Relaxed structures from a DFT study of randomly placed Ru vacancies in RuSi (Pm-3m); 2.8 per 100 lattice sites, or 6% of the Ru sites

They can include metastable forms, forms that only their symmetry keeps from distorting, and reference structures, such as a clean host or a free molecule. Many lattices were held, and may come from another functional. Learned potentials proposed many of the starting structures, and made any amorphous part.

A periodic cell (100 Ru and 106 Si atoms), relaxed in PBEsol with the lattice free:
206
Lattice="-0.0023 -11.6107 5.8087 2.9029 -5.8 -11.608 14.5044 2.9025 2.8983" pbc="T T T"
Ru 2.904 -5.804 -11.6
Si 4.295 -7.323 -10.077
Si 10.087 -4.404 -10.095
Ru 2.911 -11.59 -8.693
Ru 5.825 -8.717 -8.687
Ru 2.901 -5.82 -8.691
Ru 5.798 -5.82 -8.695
Ru 11.602 -5.79 -8.713
Si 4.191 -9.979 -7.41
Si 4.346 -7.361 -7.259
Si 7.272 -7.219 -7.279
Si 10.07 -7.151 -7.338
Si 13.055 -7.246 -7.251
Si 7.326 -4.432 -7.342
Si 10.07 -4.412 -7.323
Si 4.361 -4.341 -7.253
Si 13.052 -4.341 -7.253
Si 4.451 -13.003 -7.159
Si 7.228 -10.153 -7.233
Si 16.057 -4.447 -7.156
Ru 2.914 -14.502 -5.8
Ru 5.824 -14.537 -5.793
Ru 2.967 -11.595 -5.807
Ru 8.66 -11.598 -5.801
Ru 11.59 -11.603 -5.803
Ru 2.909 -8.717 -5.782
Ru 8.651 -8.714 -5.804
Ru 11.582 -8.695 -5.807
Ru 14.506 -8.696 -5.804
Ru 2.907 -5.826 -5.805
Ru 5.802 -5.817 -5.81
Ru 8.691 -5.815 -5.803
Ru 11.598 -5.795 -5.807
Ru 14.504 -5.794 -5.799
Ru 2.903 -2.905 -5.803
Ru 5.806 -2.9 -5.808
Ru 8.696 -2.904 -5.805
Ru 11.602 -2.902 -5.808
Ru 14.51 -2.902 -5.807
Si 10.146 -13.069 -4.36
Si 4.418 -13.031 -4.41
Si 7.196 -13.024 -4.415
Si 4.355 -10.155 -4.369
Si 7.244 -10.156 -4.368
Si 13.055 -10.14 -4.361
Si 4.419 -7.319 -4.427
Si 7.174 -7.32 -4.426
Si 10.151 -7.244 -4.356
Si 13.043 -7.241 -4.358
Si 16.023 -7.164 -4.439
Si 1.393 -4.43 -4.431
Si 4.341 -4.366 -4.36
Si 7.245 -4.357 -4.365
Si 15.964 -4.351 -4.356
Si 10.149 -4.35 -4.364
Si 10.149 -1.456 -4.372
Si 4.362 -15.981 -4.346
Si 7.32 -16.046 -4.261
Si 13.052 -13.076 -4.342
Si 10.148 -10.147 -4.348
Si 15.969 -10.146 -4.347
Si 13.131 -4.267 -4.276
Si 13.135 -1.54 -4.288
Si 15.894 -1.532 -4.274
Ru 5.801 -11.606 -2.95
Ru 2.907 -14.514 -2.902
Ru 5.808 -14.513 -2.901
Ru 8.694 -14.503 -2.907
Ru 11.597 -14.508 -2.899
Ru 14.509 -14.509 -2.901
Ru 2.915 -11.612 -2.911
Ru 8.695 -11.603 -2.912
Ru 11.607 -11.604 -2.905
Ru 14.513 -11.602 -2.902
Ru 2.907 -8.702 -2.898
Ru 5.802 -8.731 -2.943
Ru 8.693 -8.703 -2.911
Ru 11.604 -8.698 -2.901
Ru 14.527 -8.699 -2.908
Ru 2.897 -5.81 -2.904
Ru 5.794 -5.829 -2.9
Ru 8.692 -5.807 -2.902
Ru 11.602 -5.795 -2.901
Ru 14.504 -5.8 -2.906
Ru 2.904 -2.904 -2.912
Ru 5.799 -2.916 -2.905
Ru 8.692 -2.895 -2.907
Ru 11.599 -2.899 -2.902
Si 4.349 -13.083 -1.453
Si 1.464 -10.153 -1.454
Si 13.07 -10.157 -1.452
Si 15.974 -10.155 -1.456
Si 4.329 -10.147 -1.451
Si 4.342 -7.251 -1.451
Si 7.246 -7.258 -1.454
Si 10.146 -7.252 -1.452
Si 13.057 -7.237 -1.451
Si 1.48 -4.349 -1.455
Si 10.135 -4.348 -1.451
Si 13.134 -4.273 -1.536
Si 15.868 -4.254 -1.545
Si 13.134 -1.525 -1.532
Si 4.397 -1.407 -1.513
Si 7.18 -1.384 -1.526
Si 7.25 -13.074 -1.448
Si 10.152 -13.063 -1.439
Si 13.053 -13.064 -1.443
Si 15.968 -13.064 -1.443
Si 7.265 -10.154 -1.445
Si 10.148 -10.168 -1.446
Si 1.462 -7.261 -1.442
Si 15.959 -7.251 -1.443
Si 4.341 -4.353 -1.446
Si 7.245 -4.348 -1.447
Si 1.466 -1.456 -1.438
Si 10.143 -1.445 -1.439
Ru 2.909 -11.608 0.001
Ru 5.799 -11.605 -0.012
Ru 8.692 -11.611 0.002
Ru 11.605 -11.61 0.001
Ru 14.507 -11.611 0.001
Ru 2.908 -8.708 0.021
Ru 5.8 -8.708 -0.01
Ru 8.7 -8.709 0.004
Ru 11.609 -8.703 -0.005
Ru 14.512 -8.703 -0.001
Ru 2.898 -5.807 0.027
Ru 5.799 -5.81 0.006
Ru 8.696 -5.8 0.006
Ru 11.603 -5.793 -0.004
Ru 14.507 -5.795 -0.003
Ru 2.911 -2.906 0.005
Ru 5.8 -2.897 -0.001
Ru 8.689 -2.889 0.001
Ru 11.608 -2.898 -0.006
Ru 14.504 -2.898 -0.004
Ru 2.904 -0.023 0.009
Ru 5.804 0.001 -0.004
Ru 8.695 0.003 -0.006
Ru 11.612 -0.003 -0.008
Ru 14.51 -0.001 -0.009
Si 13.052 -10.164 1.447
Si 15.973 -10.162 1.446
Si 10.157 -7.25 1.446
Si 13.059 -7.245 1.444
Si 4.359 -4.349 1.442
Si 7.243 -4.34 1.45
Si 10.151 -4.325 1.45
Si 10.153 -1.445 1.44
Si 10.158 1.446 1.439
Si 1.459 -13.072 1.455
Si 4.416 -13.008 1.513
Si 7.177 -12.998 1.521
Si 4.423 -10.232 1.537
Si 7.164 -10.23 1.535
Si 10.154 -10.159 1.45
Si 1.459 -10.148 1.458
Si 1.458 -7.253 1.475
Si 7.248 -7.257 1.452
Si 4.334 -7.25 1.474
Si 1.387 -4.272 1.509
Si 13.051 -4.347 1.451
Si 4.419 -1.378 1.524
Si 7.185 -1.384 1.519
Si 13.048 -1.448 1.451
Si 13.056 1.452 1.451
Ru 2.903 -11.607 2.903
Ru 8.693 -11.608 2.9
Ru 11.605 -11.611 2.901
Ru 14.506 -11.614 2.897
Ru 2.902 -8.7 2.92
Ru 5.791 -8.704 2.905
Ru 8.697 -8.709 2.9
Ru 11.604 -8.702 2.9
Ru 14.508 -8.702 2.9
Ru 5.787 -5.803 2.917
Ru 8.701 -5.802 2.903
Ru 11.603 -5.801 2.905
Ru 14.507 -5.799 2.901
Ru 5.804 -2.9 2.913
Ru 8.699 -2.889 2.906
Ru 11.608 -2.894 2.907
Ru 14.51 -2.897 2.906
Ru 11.61 0.003 2.907
Ru 14.508 0 2.9
Ru 2.89 -5.79 2.967
Si 4.414 -10.232 4.293
Si 7.182 -10.216 4.291
Si 7.254 -4.347 4.349
Si 1.455 -10.167 4.375
Si 10.147 -10.164 4.359
Si 13.053 -10.165 4.356
Si 7.242 -7.267 4.365
Si 10.139 -7.265 4.355
Si 4.276 -7.204 4.433
Si 13.064 -7.245 4.361
Si 10.15 -4.34 4.352
Si 13.053 -4.344 4.351
Si 13.126 -1.375 4.429
Ru 5.8 -8.707 5.803
Ru 8.694 -8.714 5.805
Ru 11.608 -8.706 5.799
Ru 14.505 -8.707 5.808
Ru 11.596 -5.804 5.807
Ru 14.508 -5.794 5.813
Si 13.065 -7.257 7.268

A periodic cell (100 Ru and 106 Si atoms), relaxed in PBEsol with the lattice free:
206
Lattice="-2.8986 5.7959 -11.6035 2.8972 -11.6087 -5.8098 -14.5048 -2.9064 -0.0012" pbc="T T T"
Si -13.062 -7.265 -15.953
Si -4.275 -7.176 -16.045
Si -4.289 -4.451 -16.019
Si -1.535 -4.451 -16.03
Si -7.244 -4.369 -15.955
Si -7.323 -7.353 -15.861
Si -10.076 -7.345 -15.879
Ru -11.605 -8.705 -14.508
Ru -14.512 -5.821 -14.511
Ru -11.603 -5.813 -14.509
Ru -8.701 -5.829 -14.503
Ru -5.806 -5.818 -14.507
Ru -2.907 -5.825 -14.498
Ru -0.011 -5.816 -14.503
Ru -14.507 -2.91 -14.507
Ru -11.607 -2.906 -14.508
Ru -8.707 -2.914 -14.512
Ru -5.801 -2.915 -14.518
Ru -2.904 -2.921 -14.512
Si -13.065 -10.167 -13.063
Si -10.058 -10.089 -13.148
Si -7.28 -7.381 -13.081
Si -10.083 -7.328 -13.121
Si -13.045 -4.373 -13.057
Si -7.24 -4.39 -13.053
Si -4.363 -4.357 -13.06
Si -1.444 -4.362 -13.058
Si -7.248 -1.458 -13.054
Si -4.349 -1.47 -13.051
Si -1.459 -1.468 -13.056
Si -13.058 -7.257 -13.041
Si -4.372 -7.276 -13.045
Si -1.492 -7.333 -13.012
Si -10.165 -4.373 -13.038
Si -13.035 -1.455 -13.035
Si -10.167 -1.454 -13.039
Si -15.958 -1.446 -13.038
Si -7.265 1.447 -13.049
Si -4.345 1.435 -13.046
Ru -11.621 -8.72 -11.608
Ru -8.733 -8.711 -11.593
Ru 0.004 -8.718 -11.616
Ru -5.803 -5.877 -11.614
Ru -2.913 -5.861 -11.604
Ru -14.512 -5.811 -11.602
Ru -11.6 -5.809 -11.601
Ru -8.693 -5.819 -11.609
Ru -0.019 -5.814 -11.606
Ru -14.504 -2.913 -11.601
Ru -11.6 -2.912 -11.599
Ru -8.697 -2.91 -11.606
Ru -5.807 -2.932 -11.607
Ru -2.9 -2.922 -11.604
Ru -14.498 -0.009 -11.592
Ru -11.6 -0.014 -11.586
Ru -8.705 -0.007 -11.593
Ru -5.803 -0.021 -11.599
Ru -2.897 -0.015 -11.602
Ru -14.5 2.892 -11.6
Ru -11.596 2.896 -11.596
Ru -8.697 2.897 -11.605
Ru -5.797 2.892 -11.597
Ru -2.901 2.89 -11.596
Ru -2.903 5.793 -11.601
Si -13.056 -10.176 -10.161
Si -10.165 -10.195 -10.169
Si -4.351 -10.165 -10.172
Si -7.207 -10.112 -10.243
Si -13.044 -7.267 -10.167
Si -7.203 -7.325 -10.232
Si -4.353 -7.271 -10.158
Si -1.493 -7.341 -10.223
Si -10.172 -7.25 -10.161
Si -4.361 -4.372 -10.164
Si -1.456 -4.365 -10.163
Si -4.352 -1.46 -10.163
Si -7.252 1.434 -10.16
Si -4.41 4.408 -10.204
Si -13.11 -4.302 -10.099
Si -10.078 -4.305 -10.1
Si -7.338 -4.296 -10.085
Si -15.877 -1.521 -10.075
Si -13.12 -1.514 -10.088
Si -10.079 -1.513 -10.089
Si -7.342 -1.52 -10.068
Si -1.367 -1.368 -10.067
Si -15.962 1.426 -10.15
Si -4.344 1.448 -10.141
Si -12.968 1.51 -10.074
Si -10.22 1.521 -10.069
Ru -5.796 -8.715 -8.754
Ru -2.913 -8.72 -8.754
Ru -11.615 -11.625 -8.705
Ru -8.703 -11.614 -8.716
Ru -5.809 -11.603 -8.722
Ru -11.605 -8.724 -8.706
Ru -8.7 -8.72 -8.705
Ru -0.018 -8.725 -8.711
Ru -11.603 -5.813 -8.708
Ru -8.696 -5.822 -8.713
Ru -5.805 -5.816 -8.719
Ru -2.902 -5.821 -8.715
Ru -0.008 -5.818 -8.714
Ru -11.598 -2.914 -8.709
Ru -5.811 -2.909 -8.715
Ru -2.903 -2.911 -8.711
Ru 0 -2.912 -8.707
Ru -14.5 0.002 -8.702
Ru -11.594 0.007 -8.697
Ru -8.705 0.014 -8.694
Ru -5.8 -0.003 -8.697
Ru -2.898 -0.002 -8.702
Ru -8.659 2.915 -8.696
Ru -5.8 2.897 -8.67
Ru -2.909 2.897 -8.702
Si -7.341 -1.525 -7.354
Si -10.153 -13.065 -7.265
Si -10.154 -10.175 -7.253
Si -7.258 -10.167 -7.263
Si -4.353 -10.171 -7.262
Si -13.048 -7.261 -7.262
Si -10.16 -7.255 -7.261
Si -7.253 -7.259 -7.266
Si -4.354 -7.256 -7.263
Si -1.455 -7.271 -7.275
Si 1.444 -7.272 -7.269
Si -4.353 -4.361 -7.271
Si -1.456 -4.357 -7.258
Si -13.123 -4.288 -7.332
Si -10.074 -4.29 -7.337
Si -7.331 -4.283 -7.341
Si -13.116 -1.509 -7.318
Si -10.089 -1.497 -7.316
Si -1.376 -1.374 -7.334
Si -1.368 1.376 -7.349
Si -10.189 1.574 -7.288
Si -1.381 -10.251 -7.179
Si 1.366 -10.241 -7.19
Si -4.349 -1.445 -7.25
Si -7.246 1.464 -7.247
Si -4.405 1.511 -7.2
Ru -11.616 -11.622 -5.806
Ru -8.705 -11.616 -5.801
Ru -5.807 -11.612 -5.808
Ru -2.909 -11.615 -5.805
Ru -11.606 -8.714 -5.807
Ru -8.704 -8.707 -5.802
Ru -5.806 -8.708 -5.823
Ru -2.903 -8.711 -5.823
Ru -0.009 -8.718 -5.806
Ru -11.606 -5.794 -5.819
Ru -8.702 -5.798 -5.81
Ru -5.809 -5.797 -5.816
Ru -2.903 -5.806 -5.81
Ru -0.002 -5.809 -5.804
Ru -14.504 -2.91 -5.814
Ru -11.599 -2.903 -5.816
Ru -8.701 -2.891 -5.811
Ru -5.805 -2.889 -5.821
Ru -2.897 -2.899 -5.813
Ru -0.002 -2.901 -5.811
Ru -14.493 -0.009 -5.814
Ru -11.585 -0.004 -5.821
Ru -5.813 0.033 -5.81
Ru -2.903 0.002 -5.809
Ru -8.689 0.061 -5.815
Si -10.16 -10.171 -4.352
Si -7.257 -10.171 -4.355
Si -7.257 -7.25 -4.36
Si -4.357 -7.257 -4.368
Si -1.458 -7.263 -4.35
Si -13.059 -7.24 -4.36
Si -10.16 -7.244 -4.366
Si -13.049 -4.352 -4.361
Si -10.165 -4.35 -4.368
Si -7.24 -4.343 -4.353
Si -4.347 -4.333 -4.365
Si -1.45 -4.341 -4.353
Si -13.037 -1.452 -4.373
Si -1.455 -1.455 -4.356
Si -10.167 -1.437 -4.376
Si -7.25 -1.435 -4.357
Si -4.352 -1.447 -4.365
Si -4.404 1.496 -4.424
Si -1.443 1.456 -4.357
Si 1.452 -7.261 -4.347
Ru -11.599 -5.805 -2.9
Ru -8.701 -5.798 -2.906
Ru -5.801 -5.801 -2.905
Ru -2.906 -5.804 -2.906
Ru -0.005 -5.807 -2.9
Ru -14.505 -2.909 -2.906
Ru -11.602 -2.908 -2.903
Ru -8.704 -2.897 -2.904
Ru -5.793 -2.892 -2.906
Ru -2.898 -2.902 -2.896
Ru -0.003 -2.898 -2.897
Ru -5.799 0.004 -2.908
Ru -2.908 -0.003 -2.904
Si -7.241 -1.446 -1.461
Si -13.051 -4.362 -1.444
Si -10.152 -4.369 -1.429
Si -7.244 -4.361 -1.43
Si -10.156 -1.45 -1.447
Si -4.281 -1.379 -1.374
Si -1.525 -1.376 -1.372

A periodic cell (100 Ru and 106 Si atoms), relaxed in PBEsol with the lattice free:
206
Lattice="-0.0054 -5.8046 11.6168 -8.6874 8.6992 5.8085 -11.5917 -8.7103 -2.9005" pbc="T T T"
Si -13.028 -7.265 -1.452
Si -10.077 -7.181 -1.529
Ru -11.591 -8.708 0.007
Ru -14.481 -5.809 0.008
Ru -11.587 -5.81 0
Ru -8.7 -5.81 0.01
Ru -8.693 -2.912 0.01
Ru -5.801 -2.908 -0.003
Si -10.132 -1.462 1.448
Si -1.436 -1.434 1.449
Si -13.013 -7.253 1.462
Si -10.165 -7.262 1.477
Si -15.916 -4.357 1.472
Si -13.04 -4.37 1.464
Si -10.144 -4.371 1.47
Si -7.252 -4.35 1.468
Si -4.365 -4.366 1.46
Si -13.048 -1.46 1.452
Si -7.25 -1.473 1.46
Si -4.352 -1.456 1.451
Si -4.33 1.446 1.454
Ru -11.601 -11.605 2.927
Ru -11.594 -8.716 2.924
Ru -8.696 -8.703 2.919
Ru -14.48 -5.795 2.922
Ru -11.592 -5.814 2.927
Ru -8.699 -5.806 2.926
Ru -5.796 -5.806 2.921
Ru -17.382 -2.919 2.9
Ru -14.485 -2.894 2.908
Ru -11.589 -2.905 2.908
Ru -8.698 -2.907 2.919
Ru -5.791 -2.908 2.915
Ru -2.895 -2.905 2.906
Ru -17.388 -0.035 2.933
Ru -14.496 -0.001 2.904
Ru -11.592 -0.01 2.908
Ru -8.696 -0.011 2.913
Ru -5.785 -0.015 2.91
Ru -2.895 -0.004 2.896
Ru -8.688 2.895 2.905
Ru -5.787 2.891 2.903
Si -13.152 -10.194 4.35
Si -15.936 -4.364 4.346
Si -13.064 1.441 4.349
Si -16.01 1.51 4.284
Si -10.094 -10.096 4.421
Si -13.101 -7.336 4.435
Si -10.086 -7.317 4.422
Si -7.319 -7.324 4.439
Si -7.239 -4.366 4.358
Si -12.963 -4.285 4.433
Si -10.228 -4.294 4.437
Si -4.274 -4.286 4.437
Si -18.843 -1.463 4.372
Si -15.925 -1.452 4.36
Si -12.988 -1.51 4.421
Si -10.222 -1.53 4.437
Si -4.26 -1.531 4.444
Si -1.497 -1.518 4.438
Si -7.236 -1.444 4.359
Si -10.139 1.44 4.356
Si -7.233 1.426 4.37
Si -4.339 1.454 4.362
Si -13.059 4.349 4.352
Si -7.23 4.348 4.368
Si -10.131 4.355 4.355
Ru -11.585 -11.609 5.812
Ru -11.601 -8.733 5.811
Ru -14.485 -5.806 5.815
Ru -11.594 -5.817 5.814
Ru -8.7 -5.801 5.814
Ru -5.8 -5.811 5.815
Ru -17.386 -2.91 5.801
Ru -14.49 -2.9 5.813
Ru -8.697 -2.898 5.816
Ru -5.775 -2.902 5.819
Ru -17.385 -0.003 5.825
Ru -14.493 0.003 5.81
Ru -11.595 -0.002 5.81
Ru -8.697 -0.003 5.813
Ru -5.78 -0.01 5.815
Ru -2.89 0.02 5.788
Ru -14.498 2.897 5.805
Ru -11.592 2.902 5.81
Ru -8.69 2.896 5.808
Ru -5.788 2.885 5.81
Ru -11.586 5.8 5.803
Ru -8.683 5.804 5.802
Si -13.112 -10.095 7.189
Si -15.842 -7.345 7.179
Si -13.106 -7.321 7.214
Si -10.085 -7.337 7.189
Si -7.338 -7.34 7.172
Si -12.975 -4.295 7.205
Si -10.232 -4.293 7.191
Si -4.277 -4.283 7.189
Si -1.514 -4.257 7.188
Si -12.993 -1.519 7.201
Si -10.234 -1.537 7.183
Si -10.034 -10.203 7.287
Si -4.366 -7.254 7.271
Si -15.938 -4.362 7.28
Si -7.24 -4.366 7.277
Si -18.838 -1.456 7.269
Si -15.94 -1.457 7.271
Si -4.21 -1.454 7.264
Si -7.241 -1.449 7.267
Si -13.051 1.449 7.275
Si -10.145 1.449 7.277
Si -7.24 1.448 7.262
Si -4.256 1.369 7.343
Si -15.928 1.452 7.277
Si -10.13 4.352 7.26
Si -7.233 4.351 7.265
Ru -11.56 -11.611 8.697
Ru -14.493 -8.709 8.721
Ru -11.586 -8.724 8.697
Ru -8.701 -8.683 8.736
Ru -5.814 -8.715 8.705
Ru -17.383 -5.825 8.699
Ru -14.492 -5.815 8.711
Ru -11.597 -5.822 8.697
Ru -8.703 -5.794 8.704
Ru -5.798 -5.808 8.704
Ru -2.896 -5.819 8.707
Ru -17.389 -2.906 8.698
Ru -14.499 -2.912 8.724
Ru -11.596 -2.908 8.72
Ru -8.703 -2.898 8.712
Ru -5.79 -2.9 8.708
Ru -2.902 -2.93 8.744
Ru -14.488 -0.013 8.718
Ru -11.592 -0.011 8.711
Ru -8.695 -0.004 8.708
Ru -5.77 -0.01 8.705
Ru -11.588 2.9 8.72
Ru -8.696 2.911 8.719
Ru -5.789 2.895 8.705
Ru -8.691 5.802 8.716
Si -10.078 -10.235 10.084
Si -7.341 -10.243 10.083
Si -13.035 -7.265 10.148
Si -4.36 -7.263 10.149
Si -10.145 -4.378 10.145
Si -7.248 -4.349 10.14
Si -4.276 -1.377 10.094
Si -13.026 -10.162 10.159
Si -10.168 -7.261 10.154
Si -16.014 -7.175 10.235
Si -7.245 -7.248 10.154
Si -18.771 -4.444 10.228
Si -15.988 -4.433 10.21
Si -13.062 -4.369 10.151
Si -4.364 -4.369 10.158
Si -1.425 -4.35 10.16
Si -13.062 -1.471 10.171
Si -7.233 -1.459 10.165
Si -15.984 -1.402 10.221
Si -10.132 -1.445 10.17
Si -13.049 1.44 10.162
Si -7.244 1.442 10.162
Si -10.135 1.451 10.161
Si -7.244 4.354 10.171
Si -10.205 4.429 10.26
Ru -14.495 -8.711 11.621
Ru -11.59 -8.721 11.61
Ru -14.507 -5.807 11.623
Ru -11.594 -5.813 11.617
Ru -8.696 -5.81 11.617
Ru -5.803 -5.808 11.616
Ru -2.902 -5.807 11.61
Ru -17.386 -2.917 11.561
Ru -14.507 -2.916 11.623
Ru -11.59 -2.916 11.622
Ru -8.689 -2.911 11.618
Ru -5.787 -2.905 11.609
Ru -2.89 -2.906 11.627
Ru -14.507 -0.018 11.626
Ru -11.593 -0.013 11.618
Ru -8.686 0 11.623
Ru -5.789 -0.003 11.612
Ru -11.585 2.894 11.618
Ru -8.69 2.899 11.62
Si -16.004 -7.189 13.001
Si -16.061 -4.358 13.081
Si -13.054 -4.362 13.07
Si -10.146 -4.367 13.073
Si -7.237 -4.368 13.075
Si -18.721 -4.339 13.075
Si -16.066 -1.477 13.078
Si -13.055 -1.469 13.063
Si -10.134 -1.455 13.069
Si -4.344 -1.456 13.059
Si -7.235 -1.448 13.054
Si -10.122 1.453 13.075
Si -7.16 1.529 13.135
Ru -20.274 -5.811 14.519
Ru -14.531 -2.908 14.508
Ru -11.599 -2.911 14.524
Ru -11.591 -0.017 14.518
Ru -8.685 -0.004 14.52
Ru -5.794 -0.005 14.516
Ru -8.672 2.909 14.519
Si -7.166 1.544 15.879
Si -10.131 1.451 15.972
